Relaxed surfaces of NaKGa2Sb8 (Pmn21)

Miller indices refer to the conventional cell with roughly a = 4.2 Å, b = 10.3 Å, c = 17.4 Å. A slab's termination, or an adsorbate's site, needn't be the most stable one. Unless it was free, the lattice is the bulk crystal's, which may come from another functional.

A (001) slab (4 Ga, 2 K, 2 Na and 16 Sb atoms), relaxed in r2SCAN+rVV10 with the first 12 atoms held:
24
Lattice="4.2001 0 0 0 10.2453 0 0 0 32.4132" pbc="T T F"
Ga 0 4.544 12.534
Sb 2.1 6.042 13.173
K 2.1 9.609 13.661
Sb 0 2.259 13.905
Sb 2.1 2.956 15.724
Na 0 5.98 15.896
Sb 0 9.317 16.517
Ga 2.1 0.621 17.054
Sb 2.1 6.335 18.664
Sb 0 8.238 19.138
Sb 0 3.154 19.269
Sb 2.1 1.241 19.63
Sb 2.1 1.127 7.642
Ga 0 10.148 8.607
Sb 0 4.019 9.893
Sb 2.1 2.124 10.375
Sb 2.1 7.02 10.508
Sb 0 8.921 10.919
Ga 2.1 5.725 21.263
Sb 0 4.196 21.923
K 0 0.577 22.429
Sb 2.1 8.033 22.617
Na 2.1 5.276 24.306
Sb 0 7.737 24.551

A (110) slab (12 Ga, 6 K, 6 Na and 48 Sb atoms), relaxed in r2SCAN+rVV10 with the first 28 atoms held:
72
Lattice="11.0728 0 0 0 17.4745 0 0 0 26.9895" pbc="T T F"
Sb 4.172 4.456 11.327
Sb 9.977 7.829 11.437
Sb 5 16.566 11.666
Sb 10.805 13.193 11.776
Sb 0.432 3.85 12.063
Sb 0.702 15.834 12.174
Ga 1.018 6.458 12.304
K 6.501 7.585 12.282
Na 2.347 9.82 12.849
Ga 7.665 10.978 12.759
Sb 7.949 1.704 12.875
Sb 8.238 13.554 12.994
Sb 3.558 0.911 13.345
Sb 8.947 4.325 13.284
Sb 9.825 9.648 13.644
Sb 4.436 13.062 13.705
Sb 5.145 4.816 13.995
Na 11.036 1.083 14.141
Sb 5.435 10.441 14.114
Ga 5.718 2.241 14.231
Ga 1.292 15.195 14.686
K 6.882 16.322 14.708
Sb 1.608 7.097 14.815
Sb 1.879 12.587 14.926
Sb 2.578 4.456 15.213
Sb 8.384 7.829 15.323
Sb 3.406 16.566 15.552
Sb 9.212 13.193 15.663
Sb 0.903 5.008 7.485
Sb 5.557 15.447 7.962
K 8.839 7.155 8.1
Sb 2.008 12.869 8.143
Sb 2.734 15.632 8.107
Sb 9.488 1.776 8.594
Sb 10.428 13.571 8.902
Ga 1.541 6.919 9.037
Ga 9.605 11.109 9.248
Sb 5.237 0.605 9.34
Na 1.855 2.241 9.279
Sb 10.143 4.286 9.529
Na 3.987 9.9 9.47
Sb 0.512 9.443 9.759
Sb 7.12 10.745 10.007
Ga 7.405 2.096 10.193
Sb 6.036 13.481 10.222
Sb 6.905 4.716 10.35
K 8.602 16.364 10.585
Sb 3.375 12.656 10.817
Ga 2.854 15.307 10.781
Sb 3.285 7.145 10.98
Sb 10.099 15.883 16.009
Sb 10.008 3.918 16.172
Ga 10.529 6.57 16.209
K 4.781 7.627 16.404
Sb 6.478 13.453 16.639
Sb 7.347 4.744 16.768
Ga 5.978 10.833 16.797
Sb 6.263 2.008 16.982
Sb 1.798 0.706 17.23
Na 9.396 1.163 17.52
Sb 3.24 13.023 17.46
Sb 8.146 9.342 17.65
Ga 3.779 2.372 17.741
Na 0.455 10.978 17.71
Ga 0.769 15.657 17.953
Sb 2.956 4.833 18.087
Sb 3.895 10.514 18.396
Sb 0.303 4.131 18.847
Sb 10.65 6.895 18.882
K 4.544 15.892 18.889
Sb 7.826 6.71 19.028
Sb 1.408 13.746 19.505

A (001) slab (8 Ga, 4 K, 4 Na and 32 Sb atoms), relaxed in r2SCAN+rVV10 with the first 24 atoms held:
48
Lattice="8.4002 0 0 0 10.2453 0 0 0 33.0345" pbc="T T F"
Sb 2.1 6.335 12.783
Sb 6.3 6.335 12.783
Sb 0 8.238 13.258
Sb 4.2 8.238 13.258
Sb 0 3.154 13.388
Sb 4.2 3.154 13.388
Sb 2.1 1.241 13.749
Sb 6.3 1.241 13.749
Ga 2.1 5.701 15.391
Ga 6.3 5.701 15.391
Sb 0 4.203 16.029
Sb 4.2 4.203 16.029
K 0 0.636 16.517
K 4.2 0.636 16.517
Sb 2.1 7.986 16.761
Sb 6.3 7.986 16.761
Sb 0 7.289 18.58
Sb 4.2 7.289 18.58
Na 2.1 4.265 18.752
Na 6.3 4.265 18.752
Sb 2.1 0.928 19.374
Sb 6.3 0.928 19.374
Ga 0 9.624 19.911
Ga 4.2 9.624 19.911
K 2.1 0.315 7.814
Sb 0.026 3.288 8.198
Sb 4.174 3.288 8.198
Sb 6.3 2.997 10.033
Sb 2.1 3.066 10.123
Na 4.221 5.782 10.262
Na 8.379 5.782 10.262
Sb 4.205 9.272 10.599
Sb 8.395 9.272 10.599
Ga 6.3 0.554 11.146
Ga 2.1 0.568 11.187
Sb 0 3.837 21.403
Sb 4.2 3.837 21.403
Sb 2.1 1.928 22.008
Sb 6.3 1.931 22.01
Sb 6.3 7.229 22.112
Sb 2.1 7.152 22.157
Sb 0.046 9.151 22.533
Sb 4.154 9.151 22.533
Ga 0.027 5.01 23.726
Ga 4.173 5.01 23.726
Sb 6.3 6.113 24.785
Sb 2.1 6.121 24.858
K 6.3 9.735 25.128

A (011) slab (8 Ga, 4 K, 4 Na and 32 Sb atoms), relaxed in r2SCAN+rVV10 with the first 22 atoms held:
48
Lattice="4.2001 0 0 0 20.2565 0 0 0 32.1031" pbc="T T F"
Ga 0 1.909 12.171
Sb 2.1 18.611 12.414
Sb 2.1 14.374 12.91
Sb 2.1 4.925 13.355
Sb 2.1 2.116 13.786
K 0 11.68 13.788
Ga 0 8.116 14.42
Sb 0 15.653 14.378
Na 0 19.992 15.11
Sb 0 5.581 15.188
Sb 2.1 9.363 15.485
Sb 0 13.905 16.618
Sb 2.1 17.784 16.816
K 2.1 3.499 17.11
Ga 2.1 15.213 17.588
Sb 2.1 7.648 17.741
Na 2.1 11.587 18.049
Sb 0 0.887 18.303
Sb 0 18.337 18.698
Sb 0 9.02 19.143
Sb 0 4.753 19.731
Ga 2.1 1.208 19.911
Sb 2.1 12.431 7.82
K 2.1 18.698 8.403
Sb 0 8.291 8.622
Na 2.1 5.708 8.711
Sb 2.1 2.349 8.76
Ga 2.1 9.953 8.849
Sb 0 15.94 9.446
Sb 0 13.082 9.681
Sb 0 3.652 10.17
Sb 0 19.856 10.894
Ga 2.1 16.278 11.064
Sb 2.1 10.27 11.519
Sb 0 8.341 11.647
Sb 0 12.832 20.349
Sb 2.1 14.779 20.351
Ga 0 7.095 20.997
Sb 2.1 3.496 21.227
Sb 2.1 20.013 22.126
Sb 2.1 10.098 22.413
Sb 2.1 7.275 22.632
K 0 17.333 22.641
Ga 0 13.088 23.069
Sb 0 1.226 23.325
Na 0 4.749 23.272
Sb 2.1 14.686 23.38
Sb 0 10.725 24.259

A (011) slab (8 Ga, 4 K, 4 Na and 32 Sb atoms), relaxed in r2SCAN+rVV10 with the first 22 atoms held:
48
Lattice="4.2001 0 0 0 20.2565 0 0 0 32.1031" pbc="T T F"
Ga 0 1.909 12.171
Sb 2.1 18.611 12.414
Sb 2.1 14.374 12.91
Sb 2.1 4.925 13.355
Sb 2.1 2.116 13.786
K 0 11.68 13.788
Ga 0 8.116 14.42
Sb 0 15.653 14.378
Na 0 19.992 15.11
Sb 0 5.581 15.188
Sb 2.1 9.363 15.485
Sb 0 13.905 16.618
Sb 2.1 17.784 16.816
K 2.1 3.499 17.11
Ga 2.1 15.213 17.588
Sb 2.1 7.648 17.741
Na 2.1 11.587 18.049
Sb 0 0.887 18.303
Sb 0 18.337 18.698
Sb 0 9.02 19.143
Sb 0 4.753 19.731
Ga 2.1 1.208 19.911
Sb 2.1 12.44 7.828
K 2.1 18.662 8.403
Sb 0 8.313 8.569
Sb 2.1 2.307 8.808
Na 2.1 5.773 8.765
Ga 2.1 9.958 8.839
Sb 0 15.936 9.446
Sb 0 13.081 9.691
Sb 0 3.657 10.162
Sb 0 19.857 10.892
Ga 2.1 16.274 11.065
Sb 2.1 10.231 11.517
Sb 0 8.3 11.644
Sb 0 12.862 20.369
Sb 2.1 14.812 20.351
Ga 0 7.101 20.997
Sb 2.1 3.493 21.225
Sb 2.1 20.02 22.142
Sb 2.1 10.103 22.416
K 0 17.285 22.533
Sb 2.1 7.28 22.634
Ga 0 13.1 23.093
Sb 0 1.261 23.302
Na 0 4.79 23.272
Sb 2.1 14.685 23.432
Sb 0 10.724 24.263

A (013) slab (12 Ga, 6 K, 6 Na and 48 Sb atoms), relaxed in r2SCAN+rVV10 with the first 30 atoms held:
72
Lattice="4.2001 0 0 0 35.3562 0 0 0 30.6016" pbc="T T F"
Sb 0 31.184 12.13
Ga 2.1 32.802 12.315
K 2.1 13.511 12.694
Na 0 9.252 12.844
Ga 0 25.072 13.12
Sb 2.1 26.684 13.419
Sb 2.1 3.287 13.747
Sb 2.1 21.775 13.793
Sb 0 15.908 14.337
Ga 0 18.572 14.275
Sb 0 5.128 14.379
Na 2.1 29.892 14.528
Sb 2.1 34.111 14.636
Sb 0 11.846 15.033
Sb 0 23.26 15.052
Sb 2.1 8.193 15.425
Sb 2.1 19.558 15.571
K 0 1.392 15.855
Sb 0 32.606 15.873
Sb 2.1 26.327 16.23
Ga 2.1 12.927 16.266
Sb 2.1 15.614 16.263
Sb 0 9.612 16.778
Sb 0 28.216 16.758
Sb 0 4.734 17.193
Ga 2.1 6.352 17.379
K 2.1 22.418 17.758
Na 0 18.159 17.907
Ga 0 33.978 18.183
Sb 2.1 0.234 18.482
Sb 2.1 17.958 8.286
Sb 2.1 29.905 8.313
Na 0 0.198 8.363
Sb 2.1 12.692 8.504
Ga 0 16.408 8.499
Sb 0 6.819 9.118
Sb 2.1 24.892 9.237
Sb 0 31.527 9.265
Ga 0 9.425 9.491
Sb 0 14.172 9.838
Sb 0 2.98 9.892
Na 2.1 21.437 10.123
Sb 2.1 10.661 10.502
K 0 27.804 10.518
Sb 2.1 34.681 10.466
Sb 0 23.802 10.789
Sb 2.1 6.718 11.083
Sb 2.1 17.422 11.119
Ga 2.1 3.996 11.162
Sb 0 19.328 11.719
Sb 0 0.818 11.752
Sb 2.1 12.094 18.796
Sb 2.1 30.615 18.798
Sb 0 13.982 19.416
Ga 0 27.531 19.399
Sb 0 24.81 19.522
Na 2.1 3.396 19.68
Sb 2.1 7.355 19.85
Sb 0 32.117 20.025
Sb 0 20.745 20.201
Sb 2.1 17.255 20.544
Sb 2.1 28.515 20.699
K 0 10.007 20.832
Sb 0 5.964 21.145
Ga 2.1 21.989 21.204
Sb 2.1 0.111 21.336
Sb 2.1 24.624 21.47
Sb 0 1.889 22.023
Ga 2.1 15.061 21.956
Sb 0 18.593 22.034
Sb 0 13.538 22.272
K 2.1 31.62 22.598

A (010) slab (24 Ga, 12 K, 12 Na and 96 Sb atoms), relaxed in r2SCAN+rVV10:
144
Lattice="12.6003 0 0 0 17.4745 0 0 0 37.2074" pbc="T T F"
Ga 0 10.656 8.709
Sb 6.3 10.384 8.893
Sb 2.568 10.372 8.956
Sb 10.032 10.372 8.956
Ga 1.243 2.61 9.545
Ga 11.357 2.61 9.545
Sb 6.3 4.852 9.524
Sb 2.171 5.085 9.581
Sb 10.429 5.085 9.581
Na 4.505 7.775 9.661
Na 8.095 7.775 9.661
Na 0 7.754 9.804
Sb 6.3 12.904 10.107
Sb 2.159 12.968 10.145
Sb 10.441 12.968 10.145
Sb 0 16.47 10.395
Sb 4.307 16.691 10.419
Sb 8.293 16.691 10.419
Sb 6.3 1.15 11.013
Sb 2.074 0.788 11.232
Sb 10.526 0.788 11.232
Sb 4.258 4.486 11.462
Sb 8.342 4.486 11.462
Sb 0 4.649 11.482
Sb 0 12.577 12.037
Sb 4.234 12.701 12.109
Sb 8.366 12.701 12.109
Sb 4.201 7.046 12.709
Sb 8.399 7.046 12.709
K 6.3 9.945 12.717
Ga 0 15.155 12.721
Ga 4.23 15.277 12.729
Ga 8.37 15.277 12.729
K 2.167 9.96 12.751
K 10.433 9.96 12.751
Sb 0 7.165 12.876
K 4.225 1.116 14.059
K 8.376 1.116 14.059
K 0 1.071 14.154
Ga 6.3 6.465 14.214
Ga 2.148 6.456 14.26
Ga 10.452 6.456 14.26
Sb 2.093 15.699 14.292
Sb 6.3 15.739 14.345
Sb 10.507 15.699 14.292
Sb 2.092 3.866 14.757
Sb 6.3 3.878 14.764
Sb 10.508 3.866 14.757
Sb 2.106 13.097 15.418
Sb 6.3 13.115 15.428
Sb 10.494 13.097 15.418
Sb 0 9.558 15.731
Sb 4.206 9.608 15.725
Sb 8.395 9.608 15.725
Sb 6.3 7.825 16.516
Sb 2.127 7.816 16.554
Sb 10.473 7.816 16.554
Sb 0 4.241 16.669
Sb 4.197 4.237 16.668
Sb 8.403 4.237 16.668
Sb 0 13.595 17.318
Sb 4.195 13.599 17.327
Sb 8.405 13.599 17.327
Na 2.101 16.362 17.613
Na 6.3 16.369 17.629
Na 10.5 16.362 17.613
Sb 0 1.61 17.721
Sb 4.198 1.602 17.715
Sb 8.402 1.602 17.715
Ga 0 11 17.996
Ga 4.2 11 17.994
Ga 8.4 11 17.994
Ga 2.1 2.262 19.213
Ga 6.3 2.263 19.211
Ga 10.501 2.262 19.213
Sb 2.102 10.339 19.492
Sb 6.3 10.347 19.487
Sb 10.498 10.339 19.492
Na 0 7.632 19.578
Na 4.2 7.625 19.594
Na 8.401 7.625 19.594
Sb 2.105 4.862 19.88
Sb 6.3 4.858 19.89
Sb 10.495 4.862 19.88
Sb 2.103 12.974 20.54
Sb 6.3 12.979 20.538
Sb 10.497 12.974 20.54
Sb 0 16.562 20.691
Sb 4.173 16.554 20.653
Sb 8.427 16.554 20.653
Sb 6.3 0.821 21.477
Sb 2.095 0.87 21.482
Sb 10.506 0.87 21.482
Sb 0 4.378 21.78
Sb 4.194 4.36 21.789
Sb 8.406 4.36 21.789
Sb 0 12.616 22.443
Sb 4.208 12.603 22.451
Sb 8.392 12.603 22.451
Sb 0 7.002 22.863
Sb 4.207 6.962 22.915
Sb 8.393 6.962 22.915
Ga 4.152 15.193 22.947
Ga 8.448 15.193 22.947
Ga 0 15.202 22.993
K 6.3 9.809 23.053
K 2.076 9.853 23.149
K 10.525 9.853 23.149
Sb 6.3 15.903 24.332
K 0 1.208 24.491
K 4.133 1.222 24.457
K 8.467 1.222 24.457
Ga 6.3 6.418 24.486
Ga 2.07 6.539 24.478
Ga 10.53 6.539 24.478
Sb 2.099 15.783 24.498
Sb 10.502 15.783 24.498
Sb 2.066 3.964 25.098
Sb 10.534 3.964 25.098
Sb 6.3 3.839 25.171
Sb 2.042 13.223 25.745
Sb 10.558 13.223 25.745
Sb 6.3 13.387 25.725
Sb 4.226 9.526 25.975
Sb 8.374 9.526 25.975
Sb 0 9.887 26.195
Sb 6.3 7.733 26.813
Sb 1.993 7.954 26.789
Sb 10.608 7.954 26.789
Sb 0 4.167 27.101
Sb 4.141 4.231 27.063
Sb 8.459 4.231 27.063
Na 6.3 16.492 27.404
Na 1.795 16.512 27.546
Na 10.805 16.512 27.546
Sb 4.129 13.822 27.626
Sb 8.471 13.822 27.626
Ga 5.057 11.348 27.662
Ga 7.543 11.348 27.662
Sb 0 13.59 27.684
Sb 0 1.647 28.314
Sb 3.732 1.635 28.251
Sb 8.868 1.635 28.251
Ga 6.3 1.919 28.499

A (010) slab (24 Ga, 12 K, 12 Na and 96 Sb atoms), relaxed in r2SCAN+rVV10:
144
Lattice="12.6003 0 0 0 17.4745 0 0 0 37.2074" pbc="T T F"
Sb 2.569 10.498 8.82
Sb 10.031 10.498 8.82
Ga 0 10.726 8.769
Sb 6.3 10.258 8.949
Ga 1.221 2.548 9.452
Ga 11.379 2.548 9.452
Sb 2.226 4.999 9.614
Sb 10.374 4.999 9.614
Na 0 7.749 9.734
Na 4.229 7.968 9.716
Na 8.371 7.968 9.716
Sb 6.3 3.606 9.997
Sb 6.3 12.836 10.034
Sb 2.172 13.03 10.13
Sb 10.428 13.03 10.13
Sb 0 16.484 10.365
Sb 4.305 16.793 10.35
Sb 8.295 16.793 10.35
Sb 2.045 0.821 11.244
Sb 10.555 0.821 11.244
Sb 6.3 1.068 11.438
Sb 0 4.584 11.446
Sb 4.058 4.263 11.711
Sb 8.542 4.263 11.711
Sb 0 12.595 12.001
Sb 4.261 12.745 12.075
Sb 8.34 12.745 12.075
Sb 4.235 6.94 12.658
Sb 8.365 6.94 12.658
K 6.3 9.94 12.678
K 2.177 9.986 12.69
K 10.424 9.986 12.69
Ga 0 15.17 12.687
Ga 4.248 15.336 12.653
Ga 8.352 15.336 12.653
Sb 0 7.216 12.794
K 0 1.084 14.186
K 4.121 1.124 14.232
K 8.479 1.124 14.232
Ga 6.3 6.438 14.239
Ga 2.109 6.474 14.203
Ga 10.491 6.474 14.203
Sb 2.103 15.721 14.236
Sb 10.497 15.721 14.236
Sb 6.3 15.81 14.311
Sb 2.043 3.902 14.825
Sb 6.3 3.863 14.8
Sb 10.557 3.902 14.825
Sb 2.117 13.119 15.355
Sb 10.483 13.119 15.355
Sb 6.3 13.179 15.379
Sb 0 9.608 15.665
Sb 4.218 9.631 15.663
Sb 8.383 9.631 15.663
Sb 2.126 7.86 16.487
Sb 6.3 7.854 16.496
Sb 10.474 7.86 16.487
Sb 4.191 4.266 16.696
Sb 8.409 4.266 16.696
Sb 0 4.321 16.781
Sb 0 13.631 17.241
Sb 4.19 13.64 17.278
Sb 8.411 13.64 17.278
Na 2.098 16.377 17.608
Na 10.502 16.377 17.608
Na 6.3 16.396 17.663
Sb 4.192 1.644 17.788
Sb 8.408 1.644 17.788
Sb 0 1.661 17.768
Ga 0 11.037 17.932
Ga 4.209 11.038 17.928
Ga 8.391 11.038 17.928
Ga 2.091 2.3 19.28
Ga 6.3 2.3 19.276
Ga 10.509 2.3 19.28
Sb 2.108 10.381 19.42
Sb 6.3 10.399 19.439
Sb 10.492 10.381 19.42
Na 0 7.658 19.545
Na 4.202 7.64 19.599
Na 8.399 7.64 19.599
Sb 2.11 4.903 19.929
Sb 10.49 4.903 19.929
Sb 6.3 4.894 19.966
Sb 6.3 13.058 20.426
Sb 2.109 13.003 20.512
Sb 10.491 13.003 20.512
Sb 0 16.591 20.712
Sb 4.174 16.597 20.721
Sb 8.426 16.597 20.721
Sb 2.082 0.894 21.545
Sb 6.3 0.871 21.542
Sb 10.518 0.894 21.545
Sb 0 4.442 21.829
Sb 4.183 4.381 21.852
Sb 8.417 4.381 21.852
Sb 0 12.6 22.408
Sb 4.257 12.639 22.382
Sb 8.343 12.639 22.382
Sb 0 7.073 22.896
Sb 4.197 6.984 22.971
Sb 8.403 6.984 22.971
K 6.3 9.822 23.022
K 2.179 9.862 22.975
K 10.421 9.862 22.975
Ga 0 15.175 22.969
Ga 4.191 15.211 23.004
Ga 8.409 15.211 23.004
Sb 6.3 15.953 24.414
K 0 1.202 24.529
K 4.123 1.249 24.517
K 8.477 1.249 24.517
Ga 6.3 6.433 24.521
Sb 2.065 15.677 24.549
Sb 10.535 15.677 24.549
Ga 2.052 6.599 24.554
Ga 10.548 6.599 24.554
Sb 2.04 4.008 25.133
Sb 10.561 4.008 25.133
Sb 6.3 3.857 25.206
Sb 2.242 13 25.496
Sb 10.358 13 25.496
Sb 0 9.806 25.769
Sb 6.3 13.321 25.761
Sb 4.255 9.559 25.963
Sb 8.345 9.559 25.963
Sb 6.3 7.747 26.842
Sb 1.995 8.056 26.857
Sb 10.605 8.056 26.857
Sb 4.128 4.292 27.078
Sb 8.472 4.292 27.078
Sb 0 4.099 27.173
Sb 0 12.343 27.211
Na 6.3 16.487 27.473
Na 2.071 16.705 27.491
Na 10.529 16.705 27.491
Sb 4.074 13.736 27.594
Sb 8.526 13.736 27.594
Ga 5.079 11.286 27.755
Ga 7.521 11.286 27.755
Sb 0 1.521 28.258
Sb 3.731 1.761 28.388
Sb 8.87 1.761 28.388
Ga 6.3 1.988 28.438
